Relaxed surfaces of FeLiAlIr3 (P3m1)

Miller indices refer to the conventional cell with roughly a = 4.2 Å, c = 5.1 Å. A slab's termination, or an adsorbate's site, needn't be the most stable one. Unless it was free, the lattice is the bulk crystal's, which may come from another functional.

A (01-12) slab (10 Al, 10 Fe, 30 Ir and 10 Li atoms), relaxed in r2SCAN with the first 12 atoms held:
60
Lattice="4.1774 0 0 0 17.7425 0 0 0 22.7749" pbc="T T F"
Al 0 5.924 11.346
Al 0 14.796 11.346
Ir 2.089 1.469 11.374
Fe 0 2.909 11.428
Ir 2.089 4.391 11.423
Ir 2.089 7.367 11.397
Li 0 8.834 11.413
Ir 2.089 10.34 11.374
Fe 0 11.78 11.428
Ir 2.089 13.263 11.423
Ir 2.089 16.238 11.397
Li 0 17.705 11.413
Li 0 2.986 6.35
Li 0 11.857 6.35
Al 0 0.03 7.143
Al 0 8.902 7.143
Ir 2.089 1.575 7.304
Ir 2.089 4.352 7.314
Fe 0 5.836 7.267
Ir 2.089 7.344 7.282
Ir 2.089 10.447 7.304
Ir 2.089 13.223 7.314
Fe 0 14.708 7.267
Ir 2.089 16.216 7.282
Ir 0 1.474 9.31
Al 2.089 2.973 9.341
Ir 0 4.4 9.31
Li 2.089 5.883 9.34
Ir 0 7.386 9.291
Fe 2.089 8.838 9.292
Ir 0 10.345 9.31
Al 2.089 11.844 9.341
Ir 0 13.271 9.31
Li 2.089 14.754 9.34
Ir 0 16.257 9.291
Fe 2.089 17.709 9.292
Al 2.089 0.004 13.417
Li 2.089 2.909 13.448
Al 2.089 8.875 13.417
Li 2.089 11.78 13.448
Ir 0 1.448 13.459
Ir 0 4.416 13.467
Fe 2.089 5.853 13.548
Ir 0 7.331 13.546
Ir 0 10.32 13.459
Ir 0 13.287 13.467
Fe 2.089 14.724 13.548
Ir 0 16.203 13.546
Ir 2.089 1.435 15.517
Ir 2.089 4.326 15.453
Ir 2.089 7.428 15.465
Ir 2.089 10.306 15.517
Ir 2.089 13.197 15.453
Ir 2.089 16.299 15.465
Fe 0 0.007 15.591
Al 0 2.909 15.568
Fe 0 8.878 15.591
Al 0 11.78 15.568
Li 0 5.873 16.058
Li 0 14.744 16.058

A (0001) slab (4 Al, 4 Fe, 12 Ir and 4 Li atoms, net moment 0.4 μB), relaxed in r2SCAN with the first 14 atoms held:
24
Lattice="4.1774 0 0 -2.0887 3.6177 0 0 0 34.0168" pbc="T T F"
Ir 0 0 11.458
Li 0 2.412 12.293
Ir 2.089 1.206 13.197
Fe 0 0 13.986
Ir 0 2.412 14.847
Al 2.089 1.206 15.797
Ir 0 0 16.591
Li 0 2.412 17.426
Ir 2.089 1.206 18.33
Fe 0 0 19.119
Ir 0 2.412 19.98
Al 2.089 1.206 20.93
Ir 0 0 21.724
Li 0 2.412 22.559
Li 0 2.412 6.967
Ir 2.089 1.206 8.241
Fe 0 0 8.809
Ir 0 2.412 9.659
Al 2.089 1.206 10.714
Ir 2.089 1.206 23.445
Fe 0 0 24.243
Ir 0 2.412 25.142
Al 2.089 1.206 26.056
Ir 0 0 26.702

A (11-20) slab (10 Al, 10 Fe, 30 Ir and 10 Li atoms), relaxed in r2SCAN:
60
Lattice="7.2355 0 0 0 10.2659 0 0 0 22.6748" pbc="T T F"
Li 2.4 3.485 6.677
Li 2.4 8.618 6.677
Al 4.806 1.678 7.138
Al 4.806 6.811 7.138
Ir 2.335 0.898 7.25
Ir 4.877 4.247 7.248
Fe 7.216 5.075 7.179
Ir 2.335 6.031 7.25
Ir 4.877 9.38 7.248
Fe 7.216 10.208 7.179
Ir 7.216 2.495 7.265
Ir 7.216 7.628 7.265
Ir 3.631 2.596 9.224
Ir 1.226 4.279 9.222
Fe 3.617 5.121 9.205
Ir 3.631 7.729 9.224
Ir 1.226 9.412 9.222
Fe 3.617 10.254 9.205
Ir 6.032 0.842 9.287
Al 1.233 1.758 9.301
Li 6.037 3.422 9.294
Ir 6.032 5.975 9.287
Al 1.233 6.89 9.301
Li 6.037 8.555 9.294
Ir 2.429 0.825 11.337
Al 4.8 1.82 11.337
Ir 0.005 2.558 11.337
Li 2.43 3.404 11.337
Ir 4.823 4.351 11.337
Fe 0.026 5.073 11.337
Ir 2.429 5.958 11.337
Al 4.8 6.953 11.337
Ir 0.005 7.691 11.337
Li 2.43 8.537 11.337
Ir 4.823 9.483 11.337
Fe 0.026 10.206 11.337
Ir 6.032 0.842 13.388
Al 1.233 1.758 13.374
Li 6.037 3.422 13.38
Ir 6.032 5.975 13.388
Al 1.233 6.89 13.374
Li 6.037 8.555 13.38
Ir 3.631 2.596 13.45
Ir 1.226 4.279 13.453
Fe 3.617 5.121 13.47
Ir 3.631 7.729 13.45
Ir 1.226 9.412 13.453
Fe 3.617 10.254 13.47
Ir 2.335 0.898 15.425
Ir 7.216 2.495 15.41
Ir 4.877 4.247 15.427
Ir 2.335 6.031 15.425
Ir 7.216 7.628 15.41
Ir 4.877 9.38 15.427
Al 4.806 1.678 15.537
Fe 7.216 5.075 15.496
Al 4.806 6.811 15.537
Fe 7.216 10.208 15.496
Li 2.4 3.485 15.998
Li 2.4 8.618 15.998

A (10-10) slab (6 Al, 6 Fe, 18 Ir and 6 Li atoms), relaxed in r2SCAN with the first 12 atoms held:
36
Lattice="4.1774 0 0 0 10.2659 0 0 0 23.9673" pbc="T T F"
Al 2.089 1.773 10.778
Ir 2.089 4.306 10.778
Al 2.089 6.906 10.778
Ir 2.089 9.439 10.778
Ir 0 2.567 11.984
Fe 0 5.095 11.984
Ir 0 7.7 11.984
Fe 0 10.227 11.984
Ir 2.089 0.823 13.19
Li 2.089 3.402 13.19
Ir 2.089 5.956 13.19
Li 2.089 8.535 13.19
Al 0 1.645 7.22
Al 0 6.777 7.22
Ir 0 4.232 7.328
Ir 0 9.365 7.328
Fe 2.089 0.018 8.299
Ir 2.089 2.561 8.311
Fe 2.089 5.151 8.299
Ir 2.089 7.694 8.311
Ir 0 0.821 9.62
Li 0 3.383 9.605
Ir 0 5.954 9.62
Li 0 8.516 9.605
Al 0 1.792 14.283
Al 0 6.925 14.283
Ir 0 4.286 14.447
Ir 0 9.419 14.447
Fe 2.089 5.039 15.641
Fe 2.089 10.172 15.641
Ir 2.089 2.524 15.67
Ir 2.089 7.657 15.67
Ir 0 1.148 16.566
Ir 0 6.28 16.566
Li 0 3.735 17.19
Li 0 8.868 17.19

A (01-11) slab (8 Al, 8 Fe, 24 Ir and 8 Li atoms), relaxed in r2SCAN with the first 20 atoms held:
48
Lattice="4.1774 0 0 0 12.5595 0 0 0 25.6833" pbc="T T F"
Fe 0 4.137 10.648
Fe 2.089 10.417 10.648
Ir 2.089 5.536 11.138
Ir 0 11.816 11.138
Al 2.089 0.727 11.576
Al 0 7.007 11.576
Ir 0 2.071 12.105
Ir 2.089 8.351 12.105
Li 2.089 3.448 12.609
Li 0 9.728 12.609
Ir 0 4.882 13.074
Ir 2.089 11.161 13.074
Fe 2.089 6.221 13.605
Fe 0 12.501 13.605
Ir 2.089 1.34 14.095
Ir 0 7.62 14.095
Al 0 2.811 14.533
Al 2.089 9.091 14.533
Ir 2.089 4.155 15.062
Ir 0 10.435 15.062
Ir 0 0.835 7.328
Ir 2.089 7.114 7.328
Fe 2.089 2.083 7.774
Fe 0 8.362 7.774
Ir 0 3.449 8.24
Ir 2.089 9.729 8.24
Al 2.089 4.9 8.571
Al 0 11.18 8.571
Ir 0 6.231 9.097
Ir 2.089 12.511 9.097
Li 0 1.348 9.704
Li 2.089 7.627 9.704
Ir 2.089 2.797 10.162
Ir 0 9.076 10.162
Li 0 5.544 15.467
Li 2.089 11.824 15.467
Ir 0 0.692 16.059
Ir 2.089 6.971 16.059
Fe 2.089 2.023 16.678
Fe 0 8.303 16.678
Ir 0 3.449 16.976
Ir 2.089 9.729 16.976
Al 2.089 4.781 17.515
Al 0 11.06 17.515
Ir 0 6.11 17.78
Ir 2.089 12.389 17.78
Li 0 1.394 18.709
Li 2.089 7.674 18.709
